Relaxed point defects in NbKW6S14 (P-6)

Each is one defect in a periodic cell, named by the atoms that it adds and removes. Nearby atoms may have rearranged, and its site needn't be the most stable one. Unless it was free, the lattice is the bulk crystal's, which may come from another functional.

K in place of one W atom (K4Nb3S42W17, charge -1, atomic moments summing to 1.7 μB), relaxed in r2SCAN+rVV10:
66
Lattice="8.4564 0 -8.0969 -4.2282 7.3235 -8.0969 4.2282 7.3235 8.0969" pbc="T T T"
K 4.272 7.283 -12.15
S 5.921 2.767 -9.667
S 5.517 5.854 -9.665
S 2.473 6.861 -9.668
S -0.384 7.727 -9.735
S 4.843 9.121 -9.657
S 7.258 11.166 -9.647
W 7.687 3.116 -8.109
W 4.803 4.151 -8.093
W 1.848 5.139 -8.092
W -1.058 6.147 -8.099
W 7.292 6.263 -8.1
Nb 4.291 7.288 -8.092
W 1.279 8.213 -8.101
W 6.648 9.434 -8.091
W 3.575 10.445 -8.091
W 5.981 12.491 -8.087
S 8.494 4.841 -6.584
S -2.95 5.939 -6.575
S 1.732 10.063 -6.581
S 8.74 1.755 -6.458
S 5.937 2.77 -6.527
S 3.034 3.799 -6.516
S 0.059 4.77 -6.515
S 5.523 5.854 -6.524
S 2.464 6.867 -6.523
S -0.404 7.752 -6.486
S 7.826 8.028 -6.539
S 4.842 9.119 -6.523
S 7.262 11.164 -6.534
S 4.194 12.156 -6.525
S 6.489 14.232 -6.521
K 4.237 7.248 -4.039
S 0.251 1.739 -1.683
S 3.138 4.202 -1.655
S 8.423 4.834 -1.555
S 5.546 5.955 -1.566
S 10.702 6.902 -1.562
S 2.34 7.098 -1.576
S -0.633 8.034 -1.556
S 7.819 8.019 -1.565
S 4.86 9.113 -1.574
S 1.801 10.147 -1.56
S 7.26 11.119 -1.568
S 4.291 12.085 -1.574
S 5.968 2.741 -1.518
S 0.033 4.846 -1.533
S 1.279 13.257 -1.524
K 2.417 2.107 -0.05
W 4.862 4.303 -0.004
W 1.852 5.372 -0.012
W 7.293 6.285 0.008
Nb 12.534 7.326 -0.005
Nb 4.239 7.36 0.002
W 1.162 8.446 0
W 9.575 8.357 0.006
W 6.652 9.411 0.01
W 3.625 10.439 0.007
W 0.611 11.521 0.003
S 3.123 4.176 1.623
S 5.537 5.948 1.572
S 2.334 7.086 1.566
S 7.822 8.019 1.583
S 4.855 9.106 1.591
S 1.798 10.144 1.567
K 4.147 7.142 4.052

K in place of one W atom (K4Nb3S42W17, charge -3), relaxed in r2SCAN+rVV10:
66
Lattice="8.4564 0 -8.0969 -4.2282 7.3235 -8.0969 4.2282 7.3235 8.0969" pbc="T T T"
K 4.254 7.298 -12.158
S 5.939 2.772 -9.676
S 5.516 5.862 -9.669
S 2.468 6.881 -9.672
S -0.403 7.772 -9.708
S 4.851 9.127 -9.661
S 7.261 11.177 -9.646
W 7.693 3.149 -8.106
W 4.808 4.147 -8.101
W 1.851 5.154 -8.1
W -1.075 6.168 -8.099
W 7.297 6.273 -8.101
Nb 4.288 7.294 -8.097
W 1.279 8.246 -8.099
W 6.653 9.444 -8.093
W 3.583 10.454 -8.092
W 5.976 12.508 -8.091
S 8.494 4.867 -6.581
S -2.958 5.94 -6.568
S 1.753 10.077 -6.576
S 8.739 1.762 -6.455
S 5.944 2.776 -6.527
S 3.036 3.81 -6.525
S 0.061 4.787 -6.524
S 5.519 5.859 -6.531
S 2.464 6.88 -6.528
S -0.405 7.774 -6.492
S 7.835 8.041 -6.543
S 4.849 9.122 -6.523
S 7.264 11.176 -6.539
S 4.195 12.171 -6.528
S 6.487 14.243 -6.523
K 4.226 7.231 -4.041
S 0.279 1.752 -1.66
S 3.132 4.18 -1.631
S 8.425 4.846 -1.558
S 5.543 5.958 -1.572
S 10.71 6.913 -1.566
S 2.349 7.098 -1.579
S -0.624 8.046 -1.555
S 7.822 8.03 -1.574
S 4.861 9.121 -1.583
S 1.808 10.154 -1.564
S 7.263 11.132 -1.577
S 4.288 12.111 -1.577
S 5.986 2.755 -1.518
S 0.037 4.869 -1.53
S 1.269 13.262 -1.53
K 2.408 2.125 -0.007
W 4.877 4.301 0
W 1.846 5.381 -0.006
W 7.289 6.301 0.003
Nb 12.548 7.326 -0.002
Nb 4.244 7.367 -0.002
W 9.579 8.371 0.001
W 1.179 8.452 -0.002
W 6.655 9.424 -0.001
W 3.634 10.454 -0.001
W 0.62 11.532 0.001
S 3.126 4.178 1.623
S 5.538 5.96 1.574
S 2.347 7.095 1.57
S 7.823 8.034 1.576
S 4.86 9.119 1.581
S 1.81 10.152 1.562
K 4.17 7.201 4.059

K in place of one W atom (K4Nb3S42W17, charge -5), relaxed in r2SCAN+rVV10:
66
Lattice="8.4564 0 -8.0969 -4.2282 7.3235 -8.0969 4.2282 7.3235 8.0969" pbc="T T T"
K 4.263 7.304 -12.165
S -0.416 7.787 -9.763
S 5.953 2.766 -9.681
S 5.515 5.865 -9.667
S 2.449 6.888 -9.679
S 4.85 9.126 -9.658
S 7.256 11.178 -9.642
W 7.693 3.152 -8.104
W 4.816 4.14 -8.102
W 1.837 5.162 -8.103
W -1.094 6.161 -8.1
W 7.299 6.276 -8.098
Nb 4.273 7.293 -8.097
W 1.268 8.253 -8.102
W 6.654 9.443 -8.089
W 3.58 10.453 -8.092
W 5.975 12.526 -8.09
S 8.501 4.866 -6.585
S -2.961 5.931 -6.568
S 1.748 10.069 -6.584
S 5.956 2.769 -6.523
S 3.037 3.813 -6.53
S 0.058 4.811 -6.513
S 5.515 5.861 -6.53
S 2.441 6.886 -6.526
S 7.844 8.041 -6.539
S 4.845 9.121 -6.52
S 7.259 11.18 -6.536
S 4.189 12.179 -6.529
S 6.499 14.255 -6.516
S 8.762 1.772 -6.419
S -0.418 7.79 -6.44
K 4.198 7.218 -4.045
S 0.301 1.762 -1.696
S 3.124 4.151 -1.667
S 8.421 4.852 -1.558
S 5.529 5.954 -1.592
S 10.722 6.924 -1.574
S 2.358 7.081 -1.579
S 7.822 8.028 -1.573
S 4.86 9.129 -1.586
S 1.812 10.148 -1.562
S 7.266 11.136 -1.578
S 4.283 12.134 -1.592
S 5.982 2.748 -1.514
S 0.043 4.869 -1.52
S -0.616 8.047 -1.55
S 1.265 13.25 -1.526
K 2.415 2.109 -0.009
W 4.888 4.307 -0.002
W 1.852 5.369 -0.004
W 7.267 6.302 0.001
Nb 12.561 7.31 -0.001
Nb 4.247 7.362 -0.003
W 1.194 8.441 0.002
W 9.587 8.37 -0.001
W 6.655 9.427 -0.004
W 3.643 10.474 -0.002
W 0.621 11.526 0.004
S 5.524 5.956 1.589
S 2.362 7.077 1.576
S 7.82 8.032 1.57
S 4.861 9.128 1.577
S 1.818 10.147 1.565
S 3.121 4.147 1.657
K 4.193 7.209 4.071

K in place of one W atom (K4Nb3S42W17, charge -2, atomic moments summing to 0.8 μB), relaxed in r2SCAN+rVV10:
66
Lattice="8.4564 0 -8.0969 -4.2282 7.3235 -8.0969 4.2282 7.3235 8.0969" pbc="T T T"
K 4.257 7.29 -12.148
S 5.926 2.779 -9.673
S 5.52 5.868 -9.667
S 2.467 6.887 -9.665
S -0.388 7.764 -9.72
S 4.858 9.131 -9.659
S 7.268 11.183 -9.648
W 7.684 3.145 -8.108
W 4.805 4.16 -8.099
W 1.849 5.155 -8.097
W -1.041 6.172 -8.098
W 7.299 6.276 -8.101
Nb 4.293 7.299 -8.096
W 1.29 8.266 -8.099
W 6.659 9.45 -8.093
W 3.592 10.458 -8.092
W 5.985 12.508 -8.09
S 8.493 4.86 -6.582
S -2.945 5.965 -6.578
S 1.771 10.078 -6.568
S 5.934 2.783 -6.528
S 3.035 3.813 -6.523
S 0.066 4.781 -6.518
S 5.524 5.866 -6.53
S 2.464 6.888 -6.531
S -0.395 7.771 -6.483
S 7.837 8.044 -6.543
S 4.857 9.126 -6.524
S 7.271 11.182 -6.536
S 4.201 12.175 -6.529
S 6.481 14.247 -6.522
S 8.713 1.763 -6.441
K 4.229 7.237 -4.04
S 0.246 1.75 -1.684
S 3.125 4.161 -1.623
S 8.431 4.85 -1.556
S 5.54 5.948 -1.567
S 10.701 6.918 -1.566
S 2.345 7.097 -1.577
S -0.623 8.049 -1.556
S 7.815 8.031 -1.572
S 4.859 9.119 -1.58
S 1.806 10.162 -1.563
S 7.261 11.135 -1.573
S 4.294 12.103 -1.578
S 6.005 2.756 -1.528
S 0.035 4.863 -1.532
S 1.284 13.286 -1.519
K 2.384 2.088 -0.017
W 4.88 4.278 -0.002
W 1.857 5.366 -0.009
W 7.289 6.299 0.004
Nb 12.526 7.344 -0.004
Nb 4.241 7.363 -0.001
W 9.571 8.372 0.002
W 1.175 8.457 -0.003
W 6.651 9.425 0.002
W 3.63 10.451 0.002
W 0.621 11.54 0.002
S 3.118 4.156 1.608
S 5.535 5.947 1.567
S 2.341 7.091 1.565
S 7.816 8.033 1.577
S 4.857 9.114 1.583
S 1.806 10.158 1.564
K 4.161 7.165 4.049

K in place of one W atom (K4Nb3S42W17, charge -4, atomic moments summing to 0.7 μB), relaxed in r2SCAN+rVV10:
66
Lattice="8.4564 0 -8.0969 -4.2282 7.3235 -8.0969 4.2282 7.3235 8.0969" pbc="T T T"
K 4.264 7.307 -12.161
S 5.945 2.769 -9.679
S 5.514 5.863 -9.668
S 2.457 6.886 -9.676
S -0.41 7.78 -9.74
S 4.851 9.126 -9.658
S 7.258 11.177 -9.642
W 7.691 3.154 -8.107
W 4.811 4.143 -8.101
W 1.844 5.159 -8.102
W -1.083 6.171 -8.1
W 7.297 6.274 -8.099
Nb 4.28 7.294 -8.096
W 1.275 8.254 -8.102
W 6.653 9.442 -8.089
W 3.584 10.453 -8.091
W 5.976 12.514 -8.089
S 8.498 4.867 -6.584
S -2.96 5.938 -6.568
S 1.753 10.073 -6.579
S 5.95 2.773 -6.525
S 3.036 3.812 -6.528
S 0.058 4.8 -6.522
S 5.516 5.859 -6.531
S 2.45 6.885 -6.527
S -0.416 7.786 -6.467
S 7.839 8.04 -6.541
S 4.848 9.119 -6.52
S 7.262 11.177 -6.537
S 4.193 12.175 -6.527
S 6.495 14.249 -6.522
S 8.753 1.769 -6.44
K 4.209 7.209 -4.041
S 0.288 1.756 -1.682
S 3.129 4.168 -1.656
S 8.424 4.849 -1.556
S 5.536 5.955 -1.579
S 10.717 6.918 -1.566
S 2.354 7.09 -1.578
S -0.621 8.046 -1.551
S 7.822 8.028 -1.572
S 4.861 9.124 -1.584
S 1.81 10.151 -1.561
S 7.264 11.134 -1.577
S 4.285 12.122 -1.582
S 5.988 2.753 -1.517
S 0.041 4.871 -1.525
S 1.265 13.257 -1.528
K 2.411 2.122 -0.016
W 4.883 4.3 -0.002
W 1.849 5.374 -0.006
W 7.279 6.302 0.004
Nb 12.557 7.325 -0.002
Nb 4.245 7.365 -0.002
W 1.186 8.446 0.001
W 9.583 8.371 0.001
W 6.654 9.425 -0.002
W 3.637 10.461 -0.001
W 0.62 11.528 0.004
S 3.123 4.16 1.642
S 5.53 5.956 1.58
S 2.355 7.084 1.573
S 7.821 8.034 1.574
S 4.861 9.123 1.58
S 1.814 10.149 1.563
K 4.181 7.197 4.065

K in place of one S atom (K4Nb3S41W18, charge -1), loosely relaxed in r2SCAN+rVV10:
66
Lattice="8.4564 0 -8.0969 -4.2282 7.3235 -8.0969 4.2282 7.3235 8.0969" pbc="T T T"
K 4.248 7.317 -12.155
S 5.445 5.89 -9.71
S 2.36 6.954 -9.66
S -0.598 8.005 -9.667
S 4.842 9.143 -9.652
S 6.093 2.789 -9.647
S 7.255 11.182 -9.634
W 7.254 6.276 -8.23
Nb 8.464 0.034 -8.07
W 7.97 3.265 -8.133
W 4.867 4.19 -8.116
W 1.806 5.201 -8.099
W -1.182 6.272 -8.095
Nb 4.238 7.319 -8.099
W 1.19 8.364 -8.097
W 6.652 9.434 -8.096
W 3.608 10.481 -8.075
W 6.04 12.547 -8.063
S 6.146 2.863 -6.565
S 5.567 5.873 -6.552
S 7.817 7.938 -6.572
S 9.117 1.905 -6.516
S 3.06 3.847 -6.549
S 0.003 4.871 -6.538
S -2.967 5.888 -6.523
S 2.36 6.946 -6.539
S -0.611 8.021 -6.547
S 4.851 9.123 -6.525
S 1.8 10.089 -6.528
S 7.27 11.157 -6.521
S 4.226 12.211 -6.515
S 6.588 14.308 -6.506
K 8.433 4.977 -4.848
K 4.131 7.318 -4.04
S -0.009 4.912 -1.675
S 0.623 1.811 -1.575
S 3.071 3.829 -1.607
S 2.318 6.919 -1.555
S -0.637 8.068 -1.599
S 1.8 10.093 -1.55
S 7.268 11.153 -1.554
S 4.226 12.189 -1.554
S 6.047 2.781 -1.544
S 8.46 4.897 -1.516
S 5.477 5.893 -1.54
S 10.819 6.977 -1.528
S 7.858 8.037 -1.531
S 4.839 9.103 -1.545
S 1.239 13.22 -1.546
W 1.753 5.037 -0.074
W 2.461 2.106 -0.024
W 4.832 4.155 0.01
W 7.268 6.294 0.03
Nb 4.192 7.298 0.016
W 1.136 8.359 -0.016
W 9.663 8.401 0.021
W 6.655 9.43 0.014
W 3.603 10.468 0.008
W 0.615 11.49 0.013
S 2.24 6.829 1.527
S 2.986 3.812 1.572
S 5.465 5.879 1.581
S 7.851 8.053 1.581
S 4.834 9.116 1.573
S 1.8 10.067 1.556
K 4.208 7.355 4.038

K in place of one S atom (K4Nb3S41W18, charge -3), loosely relaxed in r2SCAN+rVV10:
66
Lattice="8.4564 0 -8.0969 -4.2282 7.3235 -8.0969 4.2282 7.3235 8.0969" pbc="T T T"
K 4.3 7.32 -12.144
S 5.995 2.737 -9.706
S 5.506 5.863 -9.667
S 2.383 6.957 -9.656
S -0.61 8.036 -9.65
S 4.859 9.127 -9.637
S 7.26 11.168 -9.628
W 7.728 3.213 -8.173
W 7.372 6.305 -8.154
Nb 8.457 0.04 -8.084
W 4.849 4.112 -8.12
W 1.793 5.211 -8.1
W -1.188 6.282 -8.096
Nb 4.262 7.303 -8.087
W 1.195 8.359 -8.09
W 6.677 9.423 -8.079
W 3.615 10.476 -8.068
W 6.038 12.536 -8.066
S 9.043 1.925 -6.554
S 3.035 3.844 -6.55
S 5.59 5.842 -6.551
S 6.062 2.819 -6.506
S -0.006 4.881 -6.531
S -2.97 5.91 -6.52
S 2.371 6.942 -6.531
S -0.627 8.045 -6.55
S 7.86 7.96 -6.501
S 4.861 9.113 -6.517
S 1.803 10.083 -6.52
S 7.283 11.161 -6.514
S 4.229 12.205 -6.512
S 6.588 14.297 -6.512
K 8.476 4.879 -5.006
K 4.201 7.271 -4.056
S 0.622 1.837 -1.571
S 3.081 3.837 -1.601
S 0.006 4.873 -1.616
S 2.342 6.948 -1.583
S -0.636 8.054 -1.596
S 4.833 9.114 -1.562
S 7.252 11.158 -1.566
S 4.221 12.21 -1.566
S 1.239 13.236 -1.56
S 6.053 2.774 -1.538
S 8.463 4.882 -1.529
S 5.476 5.886 -1.547
S 10.805 6.96 -1.541
S 7.839 8.015 -1.542
S 1.794 10.101 -1.545
W 1.805 5.135 -0.073
W 2.456 2.16 -0.018
W 4.839 4.163 0.013
W 7.265 6.28 0.027
Nb 4.198 7.312 0.008
W 1.136 8.346 -0.017
W 9.635 8.388 0.015
W 6.647 9.431 0.004
W 3.608 10.492 0
W 0.62 11.517 0.011
S 1.804 10.077 1.541
S 2.988 3.866 1.578
S 5.463 5.887 1.582
S 2.29 6.877 1.561
S 7.83 8.038 1.577
S 4.832 9.128 1.564
K 4.207 7.405 4.052

K in place of one S atom (K4Nb3S41W18, charge -2, atomic moments summing to 0.8 μB), relaxed in r2SCAN+rVV10:
66
Lattice="8.4564 0 -8.0969 -4.2282 7.3235 -8.0969 4.2282 7.3235 8.0969" pbc="T T T"
K 4.27 7.321 -12.152
S 6.044 2.77 -9.671
S 5.468 5.883 -9.688
S 2.369 6.955 -9.659
S -0.6 8.017 -9.658
S 4.848 9.138 -9.647
S 7.257 11.179 -9.633
W 7.295 6.309 -8.196
Nb 8.464 0.032 -8.079
W 7.856 3.213 -8.147
W 4.87 4.166 -8.11
W 1.803 5.206 -8.098
W -1.181 6.275 -8.096
Nb 4.244 7.315 -8.094
W 1.194 8.361 -8.094
W 6.66 9.435 -8.088
W 3.61 10.479 -8.074
W 6.039 12.545 -8.068
S 3.053 3.845 -6.551
S 9.088 1.9 -6.53
S 6.105 2.832 -6.536
S 0.002 4.873 -6.537
S -2.965 5.896 -6.524
S 5.577 5.872 -6.548
S 2.364 6.944 -6.534
S -0.615 8.028 -6.549
S 7.838 7.96 -6.542
S 4.853 9.121 -6.522
S 1.801 10.088 -6.525
S 7.275 11.164 -6.521
S 4.227 12.21 -6.518
S 6.59 14.302 -6.513
K 8.443 4.931 -4.936
K 4.148 7.295 -4.041
S 0.636 1.811 -1.579
S 3.076 3.825 -1.603
S -0.011 4.891 -1.63
S 2.318 6.933 -1.561
S -0.633 8.073 -1.594
S 4.838 9.107 -1.553
S 1.801 10.102 -1.552
S 7.27 11.158 -1.551
S 4.228 12.196 -1.558
S 1.244 13.225 -1.553
S 6.048 2.778 -1.54
S 8.46 4.89 -1.524
S 5.474 5.888 -1.543
S 10.814 6.97 -1.537
S 7.848 8.028 -1.537
W 1.779 5.074 -0.069
W 2.465 2.127 -0.019
W 4.833 4.157 0.011
W 7.266 6.286 0.025
Nb 4.193 7.303 0.011
W 1.139 8.372 -0.014
W 9.652 8.391 0.016
W 6.652 9.429 0.009
W 3.606 10.476 0.004
W 0.62 11.5 0.011
S 2.257 6.855 1.538
S 2.986 3.833 1.582
S 5.464 5.883 1.579
S 7.842 8.044 1.576
S 4.834 9.118 1.568
S 1.806 10.081 1.552
K 4.201 7.367 4.04

Nb in place of one K atom (K2Nb4S42W18, charge +2, atomic moments summing to 1.7 μB), loosely relaxed in r2SCAN+rVV10:
66
Lattice="8.4564 0 -8.0969 -4.2282 7.3235 -8.0969 4.2282 7.3235 8.0969" pbc="T T T"
Nb 4.226 7.324 -16.143
Nb 4.227 7.321 -11.279
S 5.487 5.868 -9.757
S 2.336 6.961 -9.757
S 4.854 9.143 -9.759
S 6.056 2.733 -9.653
S -0.664 8.033 -9.653
S 7.285 11.202 -9.651
W 4.823 4.155 -8.159
W 1.807 5.198 -8.164
W 7.275 6.292 -8.163
Nb 4.226 7.325 -8.17
W 1.183 8.394 -8.16
W 6.67 9.422 -8.159
W 3.592 10.483 -8.163
W 7.834 3.156 -8.08
W -1.189 6.282 -8.081
W 6.029 12.533 -8.08
S 6.012 2.798 -6.551
S 3.032 3.856 -6.586
S 0.03 4.881 -6.56
S 8.44 4.91 -6.56
S 5.473 5.889 -6.618
S 2.359 6.961 -6.619
S -0.586 8.04 -6.552
S 7.825 8.023 -6.585
S 4.843 9.121 -6.618
S 1.82 10.092 -6.585
S 7.251 11.132 -6.552
S 4.207 12.179 -6.559
S 9.065 1.803 -6.476
S -2.976 5.894 -6.474
S 6.587 14.275 -6.476
K 4.223 7.322 -4.074
S 6.011 2.803 -1.614
S 3.013 3.832 -1.557
S 0.017 4.851 -1.574
S 8.47 4.914 -1.575
S 5.479 5.891 -1.575
S 2.358 6.954 -1.575
S -0.584 8.035 -1.613
S 7.856 8.019 -1.556
S 4.839 9.125 -1.575
S 1.807 10.118 -1.554
S 7.249 11.131 -1.613
S 4.189 12.204 -1.573
S 0.611 1.792 -1.525
S 10.823 6.959 -1.525
S 1.242 13.219 -1.526
W 2.418 2.116 0.024
W 4.834 4.167 -0.023
W 1.801 5.213 -0.008
W 7.265 6.278 -0.008
Nb 4.226 7.324 -0.009
W 1.186 8.376 -0.023
W 9.641 8.362 0.024
W 6.655 9.43 -0.023
W 3.611 10.48 -0.007
W 0.619 11.495 0.025
S 3.037 3.856 1.558
S 5.477 5.875 1.552
S 2.345 6.963 1.55
S 7.823 8.028 1.556
S 4.855 9.131 1.551
S 1.817 10.086 1.555
K 4.224 7.323 4.054

Nb in place of one K atom (K2Nb4S42W18, charge -2), loosely relaxed in r2SCAN+rVV10:
66
Lattice="8.4564 0 -8.0969 -4.2282 7.3235 -8.0969 4.2282 7.3235 8.0969" pbc="T T T"
Nb 4.233 7.327 -15.957
Nb 4.23 7.319 -13.14
S 6.038 2.777 -9.672
S 5.469 5.894 -9.74
S 2.362 6.971 -9.738
S -0.618 8.033 -9.672
S 4.849 9.122 -9.738
S 7.264 11.165 -9.672
W 1.804 5.227 -8.152
W 7.259 6.279 -8.15
Nb 4.226 7.328 -8.164
W 7.782 3.133 -8.092
W 4.841 4.178 -8.135
W -1.177 6.343 -8.092
W 1.19 8.375 -8.132
W 6.653 9.431 -8.133
W 3.62 10.48 -8.148
W 6.079 12.496 -8.089
S 3.029 3.862 -6.584
S 0.018 4.903 -6.569
S 8.431 4.889 -6.569
S 5.474 5.901 -6.584
S 2.367 6.961 -6.585
S 7.831 8.019 -6.582
S 4.84 9.118 -6.584
S 1.827 10.101 -6.579
S 4.236 12.187 -6.564
S 6.017 2.802 -6.51
S -0.587 8.032 -6.504
S 7.252 11.135 -6.508
S 9.107 1.896 -6.231
S -2.909 5.808 -6.22
S 6.487 14.26 -6.221
K 4.227 7.327 -4.073
S 6.037 2.783 -1.594
S 3.016 3.821 -1.554
S 0.004 4.846 -1.567
S 8.488 4.91 -1.569
S 5.493 5.892 -1.58
S 2.353 6.947 -1.581
S -0.609 8.032 -1.594
S 7.866 8.029 -1.559
S 4.841 9.139 -1.581
S 1.804 10.122 -1.559
S 7.26 11.163 -1.595
S 4.194 12.221 -1.571
S 0.597 1.727 -1.449
S 10.895 6.979 -1.443
S 1.195 13.266 -1.447
W 2.461 2.056 0.012
W 4.848 4.168 -0.025
W 1.798 5.2 -0.008
W 7.285 6.287 -0.009
Nb 4.227 7.327 -0.017
W 1.186 8.371 -0.025
W 9.667 8.431 0.009
W 6.656 9.44 -0.026
W 3.603 10.493 -0.01
W 0.551 11.483 0.009
S 3.051 3.836 1.541
S 5.485 5.885 1.547
S 2.351 6.957 1.548
S 7.842 8.047 1.541
S 4.849 9.135 1.547
S 1.8 10.093 1.542
K 4.227 7.322 4.071

Nb in place of one K atom (K2Nb4S42W18, charge -4, atomic moments summing to 1.6 μB), relaxed in r2SCAN+rVV10:
66
Lattice="8.4564 0 -8.0969 -4.2282 7.3235 -8.0969 4.2282 7.3235 8.0969" pbc="T T T"
Nb 4.225 7.327 -16.157
Nb 4.226 7.322 -11.204
S 5.522 5.827 -9.975
S 2.284 6.945 -9.975
S 4.862 9.192 -9.972
S 6.043 2.765 -9.636
S -0.632 8.039 -9.646
S 7.267 11.17 -9.64
Nb 4.227 7.318 -8.284
W 7.844 3.15 -8.074
W 4.787 4.17 -8.118
W 1.844 5.183 -8.126
W -1.184 6.292 -8.082
W 7.263 6.333 -8.12
W 1.201 8.407 -8.122
W 6.668 9.378 -8.123
W 3.567 10.44 -8.128
W 6.035 12.545 -8.08
S 5.434 5.928 -6.627
S 2.413 6.969 -6.633
S 4.823 9.059 -6.628
S 4.221 12.17 -6.552
S 9.065 1.787 -6.47
S 6.03 2.801 -6.535
S 3.03 3.835 -6.539
S 0.026 4.897 -6.545
S 8.431 4.899 -6.542
S -2.978 5.898 -6.486
S -0.592 8.028 -6.532
S 7.839 8.03 -6.54
S 1.802 10.096 -6.549
S 7.236 11.139 -6.545
S 6.6 14.28 -6.472
K 4.219 7.322 -4.083
S 6.021 2.778 -1.616
S 5.481 5.891 -1.567
S 2.349 6.956 -1.564
S -0.615 8.026 -1.625
S 4.845 9.129 -1.569
S 1.803 10.115 -1.553
S 7.261 11.151 -1.621
S 4.225 12.208 -1.559
S 0.615 1.797 -1.544
S 3.022 3.833 -1.543
S -0.001 4.88 -1.541
S 8.455 4.883 -1.546
S 10.818 6.964 -1.546
S 7.856 8.027 -1.548
S 1.248 13.213 -1.54
W 2.413 2.105 0.031
W 4.843 4.166 -0.007
W 1.801 5.214 0.014
W 7.267 6.287 0.01
Nb 4.223 7.328 0.003
W 1.172 8.381 -0.008
W 9.654 8.366 0.032
W 6.663 9.441 -0.009
W 3.611 10.488 0.005
W 0.612 11.498 0.026
S 3.04 3.845 1.572
S 5.476 5.882 1.569
S 2.345 6.969 1.569
S 7.834 8.034 1.573
S 4.854 9.136 1.566
S 1.812 10.095 1.568
K 4.23 7.326 4.061

Nb in place of one K atom (K2Nb4S42W18, charge +1, atomic moments summing to 2.5 μB), relaxed in r2SCAN+rVV10:
66
Lattice="8.4564 0 -8.0969 -4.2282 7.3235 -8.0969 4.2282 7.3235 8.0969" pbc="T T T"
Nb 4.226 7.324 -16.13
Nb 4.226 7.325 -11.462
S 5.494 5.859 -9.798
S 2.323 6.958 -9.797
S 4.859 9.154 -9.797
S 6.052 2.738 -9.647
S -0.66 8.034 -9.647
S 7.284 11.198 -9.647
W 4.818 4.164 -8.16
W 1.815 5.201 -8.166
W 7.268 6.298 -8.165
Nb 4.226 7.324 -8.206
W 1.192 8.392 -8.16
W 6.666 9.416 -8.16
W 3.591 10.473 -8.165
W 7.831 3.159 -8.072
W -1.185 6.283 -8.073
W 6.029 12.529 -8.073
S 3.034 3.86 -6.585
S 0.039 4.886 -6.554
S 8.43 4.917 -6.554
S 5.458 5.906 -6.63
S 2.381 6.964 -6.632
S 7.821 8.023 -6.584
S 4.835 9.099 -6.631
S 1.822 10.087 -6.584
S 4.208 12.168 -6.554
S 9.063 1.804 -6.459
S 6.007 2.808 -6.544
S -2.974 5.893 -6.459
S -0.576 8.038 -6.545
S 7.245 11.124 -6.544
S 6.587 14.274 -6.46
K 4.222 7.321 -4.08
S 6.01 2.802 -1.614
S 0.012 4.854 -1.568
S 8.47 4.908 -1.569
S 5.479 5.889 -1.569
S 2.357 6.954 -1.567
S -0.583 8.037 -1.613
S 4.84 9.125 -1.568
S 7.249 11.13 -1.614
S 4.194 12.207 -1.569
S 0.611 1.791 -1.513
S 3.012 3.831 -1.547
S 10.825 6.96 -1.513
S 7.857 8.018 -1.547
S 1.808 10.121 -1.546
S 1.241 13.22 -1.514
W 2.418 2.113 0.036
W 4.832 4.167 -0.015
W 1.796 5.214 0.001
W 7.267 6.274 0
Nb 4.226 7.324 0
W 1.187 8.378 -0.016
W 9.643 8.365 0.036
W 6.657 9.428 -0.016
W 3.614 10.484 0.001
W 0.616 11.495 0.036
S 3.036 3.856 1.566
S 5.478 5.873 1.56
S 2.344 6.965 1.56
S 7.824 8.026 1.565
S 4.856 9.132 1.56
S 1.818 10.088 1.565
K 4.226 7.323 4.065

Nb in place of one K atom (K2Nb4S42W18, charge -1, atomic moments summing to 3.9 μB), loosely relaxed in r2SCAN+rVV10:
66
Lattice="8.4564 0 -8.0969 -4.2282 7.3235 -8.0969 4.2282 7.3235 8.0969" pbc="T T T"
Nb 4.228 7.326 -16.093
Nb 4.229 7.323 -12.993
S 5.473 5.892 -9.728
S 2.364 6.967 -9.728
S 4.849 9.124 -9.725
S 6.057 2.758 -9.642
S -0.64 8.026 -9.642
S 7.27 11.19 -9.642
Nb 4.229 7.327 -8.153
W 7.843 3.161 -8.067
W 4.844 4.176 -8.131
W 1.806 5.221 -8.138
W -1.185 6.277 -8.069
W 7.263 6.281 -8.135
W 1.192 8.371 -8.13
W 6.65 9.435 -8.128
W 3.615 10.478 -8.133
W 6.028 12.537 -8.065
S 3.038 3.86 -6.575
S 5.474 5.897 -6.576
S 2.368 6.961 -6.578
S 7.826 8.026 -6.572
S 4.843 9.119 -6.574
S 1.82 10.091 -6.57
S 6.023 2.8 -6.532
S 0.031 4.878 -6.544
S 8.447 4.912 -6.542
S -0.589 8.031 -6.531
S 7.251 11.142 -6.529
S 4.208 12.187 -6.539
S 9.095 1.86 -6.393
S -2.937 5.843 -6.397
S 6.526 14.274 -6.394
K 4.225 7.32 -4.067
S 6.034 2.78 -1.584
S 3.021 3.829 -1.55
S 0.003 4.859 -1.563
S 8.477 4.899 -1.562
S 5.487 5.885 -1.572
S 2.351 6.956 -1.573
S -0.612 8.037 -1.583
S 7.858 8.03 -1.552
S 4.846 9.134 -1.574
S 1.804 10.117 -1.551
S 7.265 11.161 -1.586
S 4.207 12.217 -1.566
S 0.613 1.773 -1.494
S 10.844 6.969 -1.492
S 1.228 13.232 -1.495
W 2.431 2.113 0.034
W 4.841 4.166 -0.012
W 1.8 5.214 -0.001
W 7.273 6.281 -0.001
Nb 4.228 7.326 -0.011
W 1.185 8.375 -0.012
W 9.637 8.375 0.033
W 6.658 9.437 -0.013
W 3.613 10.486 -0.003
W 0.615 11.488 0.034
S 3.046 3.862 1.565
S 5.479 5.882 1.555
S 2.353 6.965 1.555
S 7.818 8.034 1.564
S 4.853 9.13 1.554
S 1.822 10.082 1.564
K 4.227 7.324 4.068
